Relaxed surfaces of ErBiO3 (Ibca)

Miller indices refer to the conventional cell with roughly a = 10.8 Å, b = 10.8 Å, c = 10.8 Å. A slab's termination, or an adsorbate's site, needn't be the most stable one. Unless it was free, the lattice is the bulk crystal's, which may come from another functional.

A (111) slab (32 Bi, 32 Er and 96 O atoms), relaxed in r2SCAN+rVV10:
160
Lattice="15.1211 0 0 7.5643 13.2492 0 0 0 26.8781" pbc="T T F"
O 20.839 12.743 7.719
O 14.955 2.406 7.8
O 9.374 12.698 7.869
O 11.415 2.586 8.222
O 7.35 9.095 8.254
O 13.031 5.577 8.366
O 9.516 5.709 8.419
O 3.973 2.244 8.545
Bi 9.259 10.592 8.489
O 13.025 12.804 8.505
Er 15.039 0.362 8.564
Bi 16.922 3.342 8.6
Bi 9.39 3.434 8.57
Bi 5.443 3.759 8.643
O 19.172 8.986 8.58
O 7.177 2.449 8.72
O 5.809 6.321 8.713
Bi 20.847 10.452 8.748
Er 11.674 0.421 8.752
Er 7.805 7.097 8.825
Bi 13.359 3.455 8.914
Bi 17.279 10.014 8.898
Bi 13.184 10.695 8.979
Er 3.473 0.247 9.065
Er 7.379 0.352 9.11
Er 11.347 6.782 9.079
Er 18.909 6.907 9.069
O 16.692 7.664 9.139
Er 14.748 6.646 9.243
O 13.123 8.15 9.311
O 15.302 11.388 9.336
O 9.533 0.983 9.574
O 18.667 11.695 9.553
O 3.344 4.798 9.658
O 9.732 8.276 9.726
O 10.978 11.203 9.723
O 1.596 1.577 9.839
O 15.516 4.582 9.802
O 7.798 11.495 9.772
O 13.322 1.055 9.96
O 9.386 3.795 10.701
O 5.74 3.778 10.792
O 7.612 6.76 10.943
O 20.697 10.069 11.036
O 17.128 9.982 11.075
O 7.176 0.224 11.225
O 4.06 0.317 11.245
O 11.478 6.444 11.199
O 18.944 7.148 11.219
O 13.328 10.668 11.154
O 13.055 3.874 11.439
O 14.649 6.716 11.403
Er 15.419 11.417 11.618
Bi 9.183 1.441 11.699
Bi 12.951 8.257 11.702
Er 18.95 11.289 11.727
Er 3.971 4.904 11.759
Bi 16.865 7.694 11.796
Bi 9.49 7.792 11.829
Er 7.539 4.712 11.854
Er 7.331 11.271 11.943
Er 11.294 11.468 11.882
Er 15.059 4.596 11.974
Bi 5.934 8.013 11.991
Bi 2.095 1.354 12.105
Bi 13.236 1.65 12.088
Er 11.055 4.447 12.134
Bi 5.586 1.814 12.194
O 9.239 12.377 12.249
O 20.676 12.524 12.356
O 17.248 12.611 12.371
O 15.327 2.487 12.603
O 17.082 5.484 12.621
O 7.843 9.211 12.601
O 11.032 9.364 12.592
O 11.032 2.233 12.761
O 5.744 5.666 12.904
O 3.821 3.082 12.964
O 9.232 5.467 12.991
O 7.438 2.936 13.146
O 15.233 10.925 13.732
O 13.438 8.394 13.887
O 18.849 10.78 13.914
O 16.926 8.195 13.974
O 11.639 11.629 14.117
O 11.639 4.497 14.286
O 14.827 4.65 14.277
O 5.588 8.378 14.257
O 7.343 11.374 14.275
O 1.994 1.337 14.522
O 5.423 1.25 14.507
O 13.431 1.484 14.63
Er 11.616 9.414 14.744
Bi 17.084 12.047 14.685
Bi 9.435 12.211 14.79
Bi 20.575 12.508 14.773
Er 15.34 2.591 14.935
Bi 16.736 5.848 14.888
Er 7.612 9.265 14.904
Er 11.377 2.393 14.996
Bi 13.18 6.07 15.049
Er 15.131 9.149 15.024
Bi 5.805 6.168 15.082
Er 18.7 8.957 15.119
Er 3.72 2.573 15.151
Bi 9.719 5.605 15.176
Bi 13.487 12.42 15.179
Er 7.252 2.444 15.26
O 9.615 9.987 15.439
O 8.022 7.146 15.475
O 11.046 0.295 15.634
O 7.93 0.389 15.654
O 9.342 3.194 15.724
O 18.848 6.714 15.659
O 11.193 7.417 15.68
O 17.095 3.793 15.842
O 5.542 3.88 15.803
O 15.058 7.102 15.935
O 16.93 10.084 16.086
O 13.285 10.066 16.177
O 9.348 12.806 16.918
O 21.074 12.285 17.04
O 14.872 2.366 17.106
O 7.155 9.279 17.076
O 11.693 2.658 17.155
O 12.938 5.585 17.152
O 19.327 9.064 17.22
O 4.004 2.167 17.325
O 13.138 12.879 17.304
O 7.368 2.473 17.542
O 9.547 5.712 17.567
Er 7.923 7.215 17.635
O 5.978 6.198 17.74
Er 7.728 0.26 17.768
Er 11.634 0.365 17.813
Er 18.882 6.955 17.809
Er 11.324 7.08 17.799
Bi 9.487 3.166 17.899
Bi 5.391 3.848 17.98
Bi 9.311 10.407 17.964
Er 3.433 0.192 18.126
Bi 16.945 3.409 18.13
Er 14.865 6.764 18.053
O 16.862 7.54 18.165
Bi 17.228 10.102 18.235
O 15.493 11.412 18.158
Er 15.188 0.25 18.314
O 3.499 4.876 18.298
Bi 13.28 10.427 18.308
Bi 20.87 10.52 18.278
O 18.698 11.618 18.333
O 9.645 1.057 18.373
Bi 13.412 3.269 18.389
O 13.155 8.153 18.459
O 9.64 8.285 18.512
O 15.32 4.766 18.624
O 11.256 11.276 18.657
O 13.296 1.163 19.009
O 7.715 11.456 19.078
O 1.831 1.118 19.159

A (110) slab (16 Bi, 16 Er and 48 O atoms), relaxed in r2SCAN+rVV10 with the first 33 atoms held:
80
Lattice="9.3143 0 0 -2.9596 8.8316 0 0 0 29.0729" pbc="T T F"
Er 1.593 2.205 11.744
O 7.01 6.2 11.684
Er 4.771 6.62 11.744
O 2.531 7.041 11.803
O -0.625 2.016 12.017
Er -1.26 4.258 12.008
O 2.294 0.078 12.067
Bi 1.842 5.377 13.395
O 5.395 7.956 13.434
O 5.275 0.746 13.461
Bi 4.509 3.02 13.634
O 4.265 5.362 13.555
Bi -1.628 7.435 13.634
O 6.808 3.532 13.713
O 2.11 3.024 13.807
O -0.406 5.428 13.833
Bi 7.592 1.24 13.872
O -0.536 8.816 15.201
O 2.23 6.664 15.25
Er 4.557 6.774 15.259
O -0.364 2.422 15.464
Er -1.474 4.411 15.524
Er 1.704 8.827 15.524
O 6.731 6.401 15.583
O 6.903 0.007 15.847
Er 1.81 2.049 15.789
O 4.137 2.159 15.797
O 6.773 3.395 17.215
O 4.256 5.799 17.241
Bi -1.225 7.583 17.175
O -0.442 5.291 17.335
Bi 7.994 1.387 17.414
Bi 1.857 5.803 17.414
O 3.14 1.34 7.622
O 5.619 4.322 7.655
O 8.37 2.119 7.789
Er 1.233 2.305 7.894
O 2.966 6.974 7.904
Er 1.613 8.682 8.131
Er 7.725 4.267 8.154
O 0.709 4.359 8.264
Er 4.997 6.307 8.313
O -2.044 6.396 8.37
Bi 4.807 3.143 9.436
O 5.54 0.86 9.702
Bi 1.85 5.698 9.659
O 0.648 7.589 9.677
O 0.971 1.447 9.766
Bi 7.954 1.297 9.855
O 5.315 7.844 9.931
Bi -1.67 7.721 10.037
O 6.982 3.561 10.082
O 4.338 5.227 10.063
O 0.855 4.359 11.361
Er 4.42 0.123 11.529
O 3.836 2.415 11.463
O 2.116 3.497 17.417
O 0.971 0.881 17.526
Bi 4.507 3.465 17.601
O 1.087 8.146 17.562
Er 7.702 4.499 19.048
O 4.223 8.764 19.088
O 7.046 6.733 19.169
O 3.816 1.9 19.322
Er 1.503 2.219 19.296
O -0.688 2.535 19.313
Er 4.805 6.593 19.407
O 2.577 6.457 19.618
Er 1.905 8.719 19.561
O 5.49 4.395 19.8
O 0.995 0.547 20.571
O 2.319 3.765 20.628
O -0.317 5.157 20.611
O 0.506 7.783 20.834
Bi 7.962 0.786 20.997
O 5.757 1.252 21.066
Bi 4.458 2.997 21.081
Bi -1.57 7.402 21.149
Bi 1.533 5.663 21.321
O 5.163 7.507 21.309

A (011) slab (16 Bi, 16 Er and 48 O atoms), relaxed in r2SCAN+rVV10 with the first 33 atoms held:
80
Lattice="9.3143 0 0 -3.1743 8.7567 0 0 0 29.2659" pbc="T T F"
Er 4.436 0.155 11.845
O -0.74 2.56 11.821
Er 7.506 4.533 11.845
O 6.439 6.506 11.87
O 3.93 2.353 12.018
Bi 1.508 2.208 12.086
O 6.676 0.315 12.238
O 6.474 3.413 13.519
Bi -1.654 7.691 13.503
O -0.698 5.486 13.593
O 3.803 5.906 13.652
Er 7.72 1.575 13.752
Er 1.476 5.954 13.752
O 1.776 3.751 13.91
O 0.637 8.125 13.851
O 0.558 1.031 13.985
Bi 4.175 3.603 14.001
O 6.891 0.164 15.265
Bi 7.258 4.708 15.417
O 6.568 7.035 15.485
O 3.478 2.051 15.633
Er 1.259 2.383 15.658
O -0.96 2.714 15.683
Er 4.329 6.761 15.658
O 2.09 6.488 15.831
Bi 4.575 0.058 15.899
O 4.941 4.601 16.051
Bi 7.657 1.162 17.315
O 1.96 3.735 17.331
O 0.742 1.015 17.406
O -1.294 5.397 17.465
Er 4.112 3.19 17.564
Er -2.132 7.568 17.564
Bi 4.16 0.485 7.836
O 0.684 4.487 7.773
O 3.631 2.637 7.927
O 6.562 6.31 8.098
Er 1.429 2.471 8.237
Bi -1.552 4.438 8.243
O 2.373 7.283 8.194
Er 4.498 6.78 8.31
O 2.16 0.238 8.471
O -0.669 2.16 8.574
Bi 1.543 5.642 9.484
O 3.922 5.368 9.737
O 5.227 8.119 9.747
O 4.847 0.931 9.771
Er -1.972 7.523 9.847
Er 4.245 3.169 9.949
O -0.854 5.544 9.996
Bi 7.398 1.477 10.145
O 1.959 3.269 10.113
O 6.434 3.615 10.065
O -0.978 8.734 11.47
O 1.788 6.735 11.71
Bi 4.152 6.932 11.7
O 4.875 7.644 17.642
O 5.324 1.344 17.734
Bi 0.973 5.837 17.738
O 0.034 8.002 17.653
Bi 1.107 2.516 19.216
O 7.972 2.462 19.204
O 5.273 4.146 19.246
O 2.167 7.1 19.415
Er 4.249 0.297 19.459
O 3.259 2.239 19.454
Er 7.445 4.592 19.558
O -2.358 6.844 19.711
Bi 4.341 6.603 19.778
O 0.31 4.808 19.966
O 5.57 1.254 20.859
O 0.671 1.203 21.036
Er 7.646 1.59 21.102
Bi 4.737 3.29 21.15
Er 1.352 6.156 21.142
O -0.007 7.901 21.071
O 4.779 8.169 21.109
O 3.29 5.357 21.35
O 6.912 3.675 21.502
Bi -2.149 7.953 21.523

A (101) slab (16 Bi, 16 Er and 48 O atoms), relaxed in r2SCAN+rVV10 with the first 32 atoms held:
80
Lattice="9.3143 0 0 3.1804 8.7545 0 0 0 29.2274" pbc="T T F"
Bi 1.514 0.649 11.721
Bi 7.761 5.026 11.721
O 10.184 5.157 11.814
O 5.513 5.43 11.897
O 3.336 7.432 11.939
Er 4.659 3.264 11.988
O 9.731 1.859 13.327
O 10.176 8.561 13.295
Bi 7.777 8.712 13.378
O 3.413 4.37 13.474
Er 7.512 2.001 13.627
Er 4.445 6.378 13.627
O 5.478 8.385 13.781
O 5.294 2.142 13.928
Bi 10.429 4.044 13.877
O 8.03 4.195 13.96
Er 1.052 0.737 15.267
O 5.555 5.323 15.316
O 3.378 7.326 15.358
O 8.022 7.599 15.441
Bi 4.197 3.353 15.534
Bi 10.444 7.73 15.534
O 8.214 1.208 15.627
O 10.056 5.479 15.711
O 1.88 2.748 15.753
Er 7.729 5.415 15.801
O 2.096 0.038 17.108
O 4.96 1.908 17.14
Bi 4.599 6.486 17.192
O 8.343 3.867 17.288
Er 10.582 4.152 17.441
Er 7.515 8.529 17.441
O 1.853 3.334 7.849
Bi 4.205 3.361 7.937
Er 7.426 5.126 7.925
O 6.544 3.02 8.043
Bi 10.455 7.738 7.96
O 8.863 0.57 8.068
O 8.3 7.078 8.202
Er 1.585 1.236 8.348
O 3.85 1.328 8.295
O 5.526 5.64 8.343
O 11.203 6.408 9.406
Bi 7.753 2.074 9.545
O 8.511 4.427 9.569
O 5.397 8.278 9.687
Er 7.584 8.556 9.736
O 6.667 0.03 9.766
Er 10.734 4.241 9.779
O 3.725 3.895 9.999
Bi 4.37 6.311 10.03
O 0.95 2.151 10.17
O 3.832 1.236 11.522
O 8.176 7.28 11.536
Er 10.483 7.318 11.465
O 6.786 2.765 11.623
O 3.478 4.438 17.543
Bi 7.232 1.846 17.621
O 6.908 6.406 17.716
O 9.738 8.246 17.767
Er 4.072 2.964 19.074
O 3.502 7.225 19.125
Bi 1.277 0.706 19.295
O 1.822 2.963 19.263
O 9.974 5.485 19.305
O 3.765 0.711 19.502
O 6.237 3.007 19.529
Bi 7.681 4.999 19.531
O 8.33 0.977 19.597
Er 10.641 7.62 19.736
O 3.87 4.359 20.707
O 6.648 6.591 20.858
O 6.137 0.062 21.035
Er 7.251 1.994 21.035
Er 4.249 6.491 20.969
Bi 10.882 4.401 21.053
O 8.526 3.702 21.177
O 4.802 8.658 21.279
Bi 7.119 8.562 21.434
O 11.479 6.499 21.462
